Relaxed structures: P63mc InN(10-10) on Cccm SrGa2Te4(010)

4 cells of InN(10-10) on 1 of SrGa2Te4(010), with [1-21-3] along [100]; the film is strained by +1.9% and −4.6% in the plane and +1.5% along its normal. The learned potential PET-MAD placed the film on the substrate, for up to three pairs of terminations. DFT then relaxed up to 6 Å on each side of the interface, with the rest of the substrate held and the rest of the film rigid, and the same atoms of each slab alone.

The interface (16 Ga, 64 In, 64 N, 8 Sr and 32 Te atoms), relaxed in r2SCAN+rVV10:
184
Lattice="6.7235 0 0 0 11.715 0 0 0 60.48" pbc="T T F"
Sr 0.004 8.78 6.661
Te 1.479 5.846 6.796
Te 5.245 11.707 6.796
Ga 3.486 0.093 8.767
Te 1.787 2.076 8.787
Te 4.939 3.77 8.778
Ga 3.24 5.758 8.766
Ga 0.092 0.115 8.958
Ga 6.631 5.733 8.958
Te 4.923 7.804 8.996
Te 1.805 9.762 8.995
Te 5.052 0.011 10.903
Te 1.675 5.843 10.9
Sr 3.362 2.929 11.784
Sr 3.362 8.786 11.784
Te 1.757 0 12.675
Te 4.967 5.857 12.675
Ga 6.716 0 14.616
Ga 0.008 5.857 14.616
Te 5.043 2.04 14.704
Te 1.681 3.817 14.704
Te 1.681 7.897 14.704
Te 5.043 9.675 14.704
Ga 3.37 0 14.793
Ga 3.354 5.857 14.793
Te 1.605 0 16.733
Te 5.118 5.857 16.733
Sr 0 2.929 17.624
Sr 0 8.786 17.624
Te 5.118 0 18.515
Te 1.605 5.857 18.515
Ga 3.354 0 20.456
Te 1.681 2.04 20.544
Te 5.043 3.817 20.544
Ga 3.37 5.857 20.456
Te 5.043 7.897 20.544
Te 1.681 9.675 20.544
Ga 0.008 0 20.633
Ga 6.716 5.857 20.633
Te 4.967 0 22.573
Te 1.757 5.857 22.573
Sr 3.362 2.929 23.464
Sr 3.362 8.786 23.464
Te 4.992 5.871 24.337
Te 1.72 11.709 24.369
Ga 0.13 5.96 26.162
Te 4.982 2.004 26.287
Te 1.737 3.873 26.284
Ga 6.623 11.657 26.25
Ga 3.361 5.944 26.433
Te 1.732 7.962 26.444
Ga 3.384 11.643 26.43
Te 5.014 9.628 26.453
Te 5.173 5.83 28.307
Te 1.57 11.59 28.343
Sr 6.689 2.972 28.94
N 6.032 1.633 30.93
N 0.928 4.389 30.859
N 2.599 7.407 30.901
N 4.322 10.358 30.901
In 4.393 6.416 31.024
In 1.082 0.496 31.124
In 6.066 9.325 31.16
In 2.739 3.481 31.281
In 4.567 0.454 31.92
In 1.148 6.294 31.868
In 2.849 9.224 31.901
N 6.02 7.384 32.004
N 2.69 1.532 32.063
In 6.214 3.385 32.129
N 4.379 4.515 32.06
N 0.984 10.322 32.057
N 5.184 0.094 34.017
N 1.78 5.935 33.985
N 3.494 8.863 34.007
In 2.026 1.899 34.119
N 0.17 2.999 34.111
In 3.658 4.893 34.102
In 5.358 7.779 34.054
In 0.318 10.705 34.094
In 5.372 1.901 35.137
N 3.52 3.024 35.145
In 0.338 4.867 35.138
N 5.186 5.944 35.144
In 2.018 7.768 35.095
N 0.137 8.852 35.143
In 3.716 10.68 35.102
N 1.838 0.056 35.156
N 6.022 1.545 37.148
N 0.979 4.473 37.148
N 2.66 7.402 37.148
N 4.341 10.331 37.148
In 1.173 0.452 37.162
In 2.853 3.38 37.162
In 4.534 6.309 37.162
In 6.215 9.238 37.162
In 4.535 0.451 38.241
In 6.216 3.38 38.241
In 1.173 6.309 38.241
In 2.854 9.237 38.241
N 2.66 1.544 38.253
N 4.341 4.473 38.253
N 6.022 7.402 38.253
N 0.979 10.331 38.253
N 5.182 0.08 40.26
In 2.013 1.916 40.274
N 0.139 3.009 40.26
In 3.694 4.845 40.274
N 1.82 5.938 40.26
In 5.375 7.773 40.274
N 3.501 8.867 40.26
In 0.332 10.702 40.274
N 1.82 0.08 41.365
In 5.375 1.916 41.353
N 3.501 3.009 41.365
In 0.333 4.844 41.353
N 5.182 5.938 41.365
In 2.014 7.773 41.353
N 0.139 8.866 41.365
In 3.695 10.702 41.353
In 1.173 0.452 43.386
N 6.022 1.545 43.372
In 2.853 3.38 43.386
N 0.979 4.473 43.372
In 4.534 6.309 43.386
N 2.66 7.402 43.372
In 6.215 9.238 43.386
N 4.341 10.331 43.372
In 4.535 0.451 44.465
N 2.66 1.544 44.477
In 6.216 3.38 44.465
N 4.341 4.473 44.477
In 1.173 6.309 44.465
N 6.022 7.402 44.477
In 2.854 9.237 44.465
N 0.979 10.331 44.477
N 5.182 0.08 46.485
In 2.013 1.916 46.498
N 0.139 3.009 46.485
In 3.694 4.845 46.498
N 1.82 5.938 46.485
In 5.375 7.773 46.498
N 3.501 8.867 46.485
In 0.332 10.702 46.498
N 1.82 0.08 47.59
In 5.375 1.916 47.578
N 3.501 3.009 47.59
In 0.333 4.844 47.578
N 5.182 5.938 47.59
In 2.014 7.773 47.578
N 0.139 8.866 47.59
In 3.695 10.702 47.578
In 1.188 0.444 49.623
N 6.036 1.537 49.593
In 2.869 3.373 49.623
N 0.993 4.466 49.593
In 4.55 6.301 49.623
N 2.674 7.394 49.593
In 6.231 9.23 49.623
N 4.355 10.323 49.593
In 4.516 0.463 50.623
In 6.197 3.392 50.623
In 1.154 6.321 50.623
In 2.835 9.249 50.623
N 2.655 1.548 50.718
N 4.336 4.477 50.718
N 6.017 7.406 50.718
N 0.974 10.335 50.718
N 5.193 0.073 52.702
N 0.151 3.002 52.702
N 1.832 5.931 52.702
N 3.512 8.86 52.702
In 2.011 1.917 52.811
In 3.692 4.846 52.811
In 5.372 7.775 52.811
In 0.33 10.704 52.811
In 5.186 2.025 53.486
In 0.144 4.953 53.486
In 1.825 7.882 53.486
In 3.505 10.811 53.486
N 1.783 0.1 53.832
N 3.464 3.028 53.832
N 5.145 5.957 53.832
N 0.103 8.886 53.832

The strained slab of P63mc InN(10-10) alone (64 In and 64 N atoms), relaxed in r2SCAN+rVV10:
128
Lattice="6.7235 0 0 0 11.715 0 0 0 36" pbc="T T F"
N 5.984 1.565 6.536
N 0.942 4.493 6.536
N 2.623 7.422 6.536
N 4.303 10.351 6.536
In 0.992 0.555 6.859
In 2.673 3.484 6.859
In 4.354 6.413 6.859
In 6.035 9.342 6.859
In 4.532 0.452 7.559
In 6.212 3.38 7.559
In 1.17 6.309 7.559
In 2.851 9.238 7.559
N 2.674 1.536 7.67
N 4.355 4.465 7.67
N 6.036 7.394 7.67
N 0.994 10.323 7.67
N 5.177 0.082 9.656
In 1.995 1.927 9.735
N 0.134 3.011 9.656
In 3.675 4.855 9.735
N 1.815 5.94 9.656
In 5.356 7.784 9.735
N 3.496 8.868 9.656
In 0.314 10.713 9.735
In 5.387 1.909 10.744
In 0.344 4.838 10.744
In 2.025 7.766 10.744
In 3.706 10.695 10.744
N 1.832 0.073 10.777
N 3.513 3.002 10.777
N 5.193 5.93 10.777
N 0.151 8.859 10.777
In 1.173 0.45 12.792
N 6.023 1.543 12.778
In 2.854 3.379 12.792
N 0.98 4.472 12.778
In 4.535 6.308 12.792
N 2.661 7.401 12.778
In 6.216 9.236 12.792
N 4.342 10.33 12.778
In 4.536 0.45 13.871
N 2.661 1.543 13.884
In 6.217 3.379 13.871
N 4.342 4.472 13.884
In 1.174 6.308 13.871
N 6.023 7.401 13.884
In 2.855 9.236 13.871
N 0.98 10.329 13.884
N 5.182 0.079 15.891
In 2.014 1.915 15.904
N 0.14 3.008 15.891
In 3.695 4.843 15.904
N 1.821 5.937 15.891
In 5.375 7.772 15.904
N 3.502 8.865 15.891
In 0.333 10.701 15.904
N 1.821 0.079 16.996
In 5.376 1.914 16.984
N 3.501 3.008 16.996
In 0.333 4.843 16.984
N 5.182 5.936 16.996
In 2.014 7.772 16.984
N 0.14 8.865 16.996
In 3.695 10.701 16.984
In 1.173 0.45 19.017
N 6.023 1.543 19.003
In 2.854 3.379 19.017
N 0.98 4.472 19.003
In 4.535 6.308 19.017
N 2.661 7.401 19.003
In 6.216 9.236 19.017
N 4.342 10.33 19.003
In 4.536 0.45 20.096
N 2.661 1.543 20.108
In 6.217 3.379 20.096
N 4.342 4.472 20.108
In 1.174 6.308 20.096
N 6.023 7.401 20.108
In 2.855 9.236 20.096
N 0.98 10.329 20.108
N 5.182 0.079 22.115
In 2.014 1.915 22.129
N 0.14 3.008 22.115
In 3.695 4.843 22.129
N 1.821 5.937 22.115
In 5.375 7.772 22.129
N 3.502 8.865 22.115
In 0.333 10.701 22.129
N 1.821 0.079 23.221
In 5.376 1.914 23.208
N 3.501 3.008 23.221
In 0.333 4.843 23.208
N 5.182 5.936 23.221
In 2.014 7.772 23.208
N 0.14 8.865 23.221
In 3.695 10.701 23.208
N 6.037 1.536 25.224
N 0.994 4.465 25.224
N 2.675 7.393 25.224
N 4.356 10.322 25.224
In 1.189 0.443 25.253
In 2.87 3.372 25.253
In 4.551 6.3 25.253
In 6.232 9.229 25.253
In 4.517 0.462 26.254
N 2.656 1.547 26.349
In 6.198 3.391 26.254
N 4.337 4.476 26.349
In 1.155 6.319 26.254
N 6.017 7.405 26.349
In 2.836 9.248 26.254
N 0.975 10.333 26.349
N 5.194 0.072 28.333
N 0.151 3.001 28.333
N 1.832 5.93 28.333
N 3.513 8.858 28.333
In 2.011 1.916 28.442
In 3.692 4.845 28.442
In 5.373 7.774 28.442
In 0.331 10.702 28.442
In 5.187 2.023 29.117
In 0.144 4.952 29.117
In 1.825 7.881 29.117
In 3.506 10.81 29.117
N 1.784 0.099 29.462
N 3.465 3.027 29.462
N 5.146 5.956 29.462
N 0.103 8.885 29.462
